Relaxed crystal structures

Mg2Ge2AsP3 (C2), relaxed in HSE06:
{"group": "C2", "cell": {"a": 12.173, "b": 5.791, "c": 5.832, "beta": 118.16}, "sites": [["Mg", "4c", 0.1293, 0, 0.8716], ["Ge", "4c", 0.1265, 0.4879, 0.3813], ["As", "2a", 0, 0.7187, 0], ["P", "4c", 0.2503, 0.7405, 0.7179], ["P", "2b", 0, 0.2708, 0.5]]}

Pr2GeP (Cmcm), relaxed in HSE06:
{"group": "Cmcm", "cell": {"a": 4.354, "b": 23.449, "c": 4.109}, "sites": [["Pr", "4c", 0, 0.0673, 0.25], ["Pr", "4c", 0, 0.3112, 0.25], ["Ge", "4c", 0, 0.4626, 0.25], ["P", "4c", 0, 0.1881, 0.25]]}

Pr2GeP (P21/c), relaxed in HSE06:
{"group": "P2_1/c", "cell": {"a": 7.856, "b": 8.266, "c": 7.279, "beta": 107.75}, "sites": [["Pr", "4e", 0.274, 0.133, 0.3314], ["Pr", "4e", 0.2806, 0.8662, 0.8586], ["Ge", "4e", 0.0062, 0.122, 0.9044], ["P", "4e", 0.4853, 0.1169, 0.7387]]}

Be2GeSiP4 (I-4), relaxed in HSE06:
{"group": "I-4", "cell": {"a": 5.141, "c": 10.273}, "sites": [["Be", "2a", 0, 0, 0], ["Be", "2c", 0, 0.5, 0.25], ["Ge", "2b", 0, 0, 0.5], ["Si", "2d", 0, 0.5, 0.75], ["P", "8g", 0.2299, 0.2437, 0.1274]]}

Be2SnGeP4 (I-4), relaxed in HSE06:
{"group": "I-4", "cell": {"a": 5.285, "c": 10.615}, "sites": [["Be", "2a", 0, 0, 0], ["Be", "2c", 0, 0.5, 0.25], ["Sn", "2b", 0, 0, 0.5], ["Ge", "2d", 0, 0.5, 0.75], ["P", "8g", 0.2118, 0.2352, 0.1301]]}

BeGeAsP (I212121), relaxed in HSE06:
{"group": "I2_12_12_1", "cell": {"a": 5.277, "b": 5.29, "c": 10.614}, "sites": [["Be", "4c", 0, 0.25, 0.1183], ["Ge", "4c", 0, 0.25, 0.6221], ["As", "4a", 0.7826, 0, 0.25], ["P", "4b", 0.25, 0.0228, 0]]}
